Relaxed structures: P63/mcm Ti5Si3(10-11) on P4/mmm FePd(100)

1 cell of Ti5Si3(10-11) on 6 of FePd(100), with [1-210] along [001]; the film is strained by +0.0% and −1.5% in the plane and +0.5% along its normal. The learned potential PET-MAD placed the film on the substrate, for up to three pairs of terminations. DFT then relaxed up to 6 Å on each side of the interface, with the rest of the substrate held and the rest of the film rigid, and the same atoms of each slab alone.

The interface (30 Fe, 30 Pd, 18 Si and 30 Ti atoms), relaxed in r2SCAN+rVV10:
108
Lattice="0 7.4428 0 -8.0997 -3.7214 0 0 0 38.4" pbc="T T F"
Pd -6.75 -1.861 7.018
Pd -4.05 -1.861 7.018
Pd -6.75 1.861 7.018
Pd -4.05 1.861 7.018
Pd -1.35 1.861 7.018
Pd -1.35 5.582 7.018
Fe -5.4 0 8.368
Fe -2.7 0 8.368
Fe 0 0 8.368
Fe -5.4 3.721 8.368
Fe -2.7 3.721 8.368
Fe 0 3.721 8.368
Pd -6.75 -1.861 9.718
Pd -4.05 -1.861 9.718
Pd -6.75 1.861 9.718
Pd -4.05 1.861 9.718
Pd -1.35 1.861 9.718
Pd -1.35 5.582 9.718
Fe -5.4 0 11.068
Fe -2.7 0 11.068
Fe 0 0 11.068
Fe -5.4 3.721 11.068
Fe -2.7 3.721 11.068
Fe 0 3.721 11.068
Pd -6.75 -1.861 12.418
Pd -4.05 -1.861 12.418
Pd -6.75 1.861 12.418
Pd -4.05 1.861 12.418
Pd -1.35 1.861 12.418
Pd -1.35 5.582 12.418
Fe -5.4 0 13.768
Fe -2.7 0 13.768
Fe 0 0 13.768
Fe -5.4 3.721 13.768
Fe -2.7 3.721 13.768
Fe 0 3.721 13.768
Pd -6.751 -1.861 15.106
Pd -6.748 1.864 15.084
Pd -4.044 1.874 15.073
Pd -4.043 5.569 15.129
Pd -1.348 5.559 15.119
Pd -1.353 1.887 15.16
Fe -8.082 -0.014 16.423
Fe -5.357 -0.018 16.401
Fe -2.652 -0.005 16.399
Fe -0.02 0.018 16.422
Fe -5.401 3.739 16.449
Fe -2.76 3.711 16.488
Pd -6.726 1.825 17.746
Pd -4.076 1.762 17.739
Pd -6.714 -1.743 17.837
Pd -1.327 5.452 17.841
Pd -4.03 -1.838 17.904
Pd -1.391 2.001 18.003
Fe -7.995 -3.633 18.885
Fe -2.58 -0.157 18.976
Fe -5.235 3.734 18.989
Fe -7.996 0.118 19.244
Fe -5.431 -0.032 19.365
Fe -2.362 4.249 19.996
Si -6.641 2.101 20.135
Ti -3.55 1.661 20.201
Si -1.036 2.064 20.493
Ti -6.636 -2.252 20.713
Ti -1.098 6.633 20.826
Si -4.562 3.739 21.243
Ti -3.928 -1.264 21.326
Ti -7.917 0.406 21.737
Ti -5.078 1.364 22.242
Si -7.22 2.863 22.433
Si -2.646 0.564 22.602
Ti -2.565 3.241 22.635
Ti -0.177 1.388 22.914
Si -6.073 -0.931 23.001
Ti -5.356 4.163 23.677
Ti -1.447 5.971 23.67
Ti -6.583 1.28 24.325
Si -0.675 3.583 24.266
Ti -4.165 -0.533 24.639
Si -4.145 2.126 24.605
Ti -1.718 1.302 24.965
Si -7.65 3.579 25.002
Ti -6.944 -1.475 25.638
Ti -2.953 4.121 25.667
Si -2.217 -0.933 26.233
Ti -0.068 5.051 26.319
Si -5.729 0.519 26.637
Ti -5.718 3.182 26.645
Ti -3.297 1.35 26.966
Si -1.14 2.793 27.06
Ti -0.406 0.412 27.643
Ti -4.534 -1.483 27.662
Si -3.804 3.592 28.285
Ti -1.662 5.035 28.318
Si -7.293 2.117 28.637
Ti -7.304 -0.529 28.652
Si -2.718 -0.152 29.006
Ti -4.877 1.295 28.971
Ti -1.967 2.24 29.636
Ti -6.099 4.121 29.613
Si -5.385 -0.889 30.333
Ti -3.247 5.115 30.451
Ti -0.758 6.93 30.473
Si -0.747 4.285 30.684
Ti -6.471 1.447 31.036
Si -4.284 2.805 30.995
Ti -7.702 -1.654 31.275
Ti -3.41 0.477 31.41

The strained slab of P63/mcm Ti5Si3(10-11) alone (18 Si and 30 Ti atoms), relaxed in r2SCAN+rVV10:
48
Lattice="0 7.4428 0 -8.0997 -3.7214 0 0 0 25.6" pbc="T T F"
Ti -3.7 0.944 7.209
Si -5.902 -0.55 7.375
Si -1.304 1.688 7.571
Ti -6.88 -2.819 7.78
Ti -1.448 6.595 7.795
Si -4.729 3.291 7.959
Ti -4.031 -1.798 8.672
Ti -0.092 3.751 8.67
Ti -5.31 1.094 9.187
Si -7.496 2.487 9.197
Ti -2.807 2.896 9.521
Si -2.886 0.26 9.613
Si -6.303 -1.249 9.877
Ti -0.384 1.047 9.911
Ti -5.625 3.831 10.532
Ti -1.658 5.672 10.588
Ti -6.849 0.975 11.223
Si -0.936 3.281 11.188
Si -4.398 1.819 11.543
Ti -4.44 -0.85 11.588
Ti -1.961 1.007 11.932
Si -7.901 3.262 11.967
Ti -7.196 -1.78 12.577
Ti -3.205 3.816 12.606
Si -2.47 6.205 13.172
Ti -0.32 4.746 13.258
Si -5.982 0.214 13.575
Ti -5.971 2.877 13.584
Ti -3.549 1.044 13.905
Si -1.393 2.488 13.999
Ti -4.786 -1.788 14.601
Ti -0.658 0.107 14.582
Si -4.056 3.287 15.224
Ti -1.915 4.73 15.257
Ti -7.556 -0.835 15.591
Si -7.545 1.811 15.575
Si -2.971 -0.457 15.945
Ti -5.129 0.99 15.91
Ti -2.219 1.935 16.574
Ti -6.351 3.816 16.551
Si -5.637 -1.195 17.271
Ti -3.5 4.81 17.39
Ti -1.01 6.625 17.412
Si -0.999 3.979 17.622
Si -4.536 2.499 17.934
Ti -6.723 1.141 17.975
Ti -7.954 -1.959 18.214
Ti -3.663 0.171 18.349

The strained slab of P63/mcm Ti5Si3(10-11) alone (18 Si and 30 Ti atoms), relaxed in r2SCAN+rVV10:
48
Lattice="0 7.4428 0 -8.0997 -3.7214 0 0 0 25.6" pbc="T T F"
Ti -4.563 2.425 7.264
Ti -0.261 4.56 7.422
Si -3.728 0.075 7.626
Ti -1.543 1.455 7.6
Si -7.241 -1.397 7.939
Ti -7.259 3.442 8.158
Ti -4.741 5.215 8.211
Si -2.595 3.786 8.28
Ti -6.018 0.635 9.001
Ti -1.908 6.209 9.036
Si -5.305 3.027 9.648
Ti -3.131 1.599 9.666
Si -0.7 0.775 9.997
Ti -0.704 3.412 10.009
Ti -6.34 -2.156 10.327
Si -4.191 -0.71 10.36
Ti -7.604 2.468 11.016
Ti -3.473 4.359 10.979
Si -6.853 0.082 11.584
Ti -4.696 1.529 11.682
Ti -2.271 -0.3 11.999
Si -2.262 2.362 12.012
Ti -7.922 -2.175 12.346
Si -5.758 3.813 12.405
Ti -5.039 -1.243 13.008
Ti -1.049 4.353 13.037
Si -0.333 6.751 13.608
Ti -6.282 1.556 13.653
Si -3.837 0.759 14.021
Ti -3.806 3.423 13.998
Si -7.333 -0.697 14.423
Ti -1.395 1.589 14.37
Ti -6.603 4.357 14.995
Ti -2.619 6.202 15.041
Ti -7.878 1.552 15.656
Si -1.928 3.825 15.706
Ti -5.434 -0.313 16.049
Si -5.384 2.334 15.963
Si -0.761 0.091 16.407
Ti -2.965 1.487 16.38
Ti -4.242 4.39 16.903
Ti -0.052 2.518 16.96
Si -3.502 -0.708 17.592
Ti -6.813 3.434 17.807
Ti -1.356 5.404 17.829
Si -6.977 0.882 17.983
Si -2.363 3.135 18.181
Ti -4.58 1.673 18.346

The strained slab of P63/mcm Ti5Si3(10-11) alone (18 Si and 30 Ti atoms), relaxed in r2SCAN+rVV10:
48
Lattice="0 7.4428 0 -8.0997 -3.7214 0 0 0 25.6" pbc="T T F"
Ti -6.996 2.097 7.043
Si -6.17 -0.277 7.431
Ti -4.046 1.193 7.377
Si -1.661 1.898 7.813
Ti -7.261 -2.539 7.977
Ti -1.605 -0.691 7.951
Si -5.153 3.478 8.17
Ti -0.392 4.04 8.799
Ti -4.376 -1.554 8.859
Si -7.726 2.715 9.418
Ti -5.578 1.247 9.465
Si -3.126 0.472 9.732
Ti -3.165 3.129 9.742
Si -6.655 -1.019 10.132
Ti -0.689 1.248 10.135
Ti -5.933 4.062 10.788
Ti -1.943 5.899 10.8
Si -1.231 3.505 11.371
Ti -7.156 1.216 11.47
Ti -4.729 -0.608 11.775
Si -4.718 2.061 11.789
Ti -2.281 1.237 12.121
Si -0.119 7.221 12.211
Ti -7.498 -1.551 12.793
Ti -3.508 4.045 12.822
Si -2.783 -1.007 13.379
Ti -0.629 4.971 13.461
Si -6.293 0.441 13.794
Ti -6.28 3.104 13.804
Ti -3.854 1.273 14.12
Si -1.686 2.711 14.222
Ti -5.092 -1.562 14.811
Ti -0.968 0.32 14.797
Si -4.361 3.515 15.439
Ti -2.238 4.968 15.442
Ti -7.852 -0.631 15.85
Si -7.878 2.023 15.817
Ti -5.445 1.235 16.109
Si -3.281 -0.22 16.168
Ti -6.656 4.046 16.728
Ti -2.531 2.168 16.785
Si -5.88 -0.976 17.445
Ti -1.321 -0.562 17.648
Ti -3.76 5.045 17.614
Si -1.284 4.282 17.746
Si -4.846 2.748 18.134
Ti -6.991 1.337 18.18
Ti -4.003 0.398 18.555
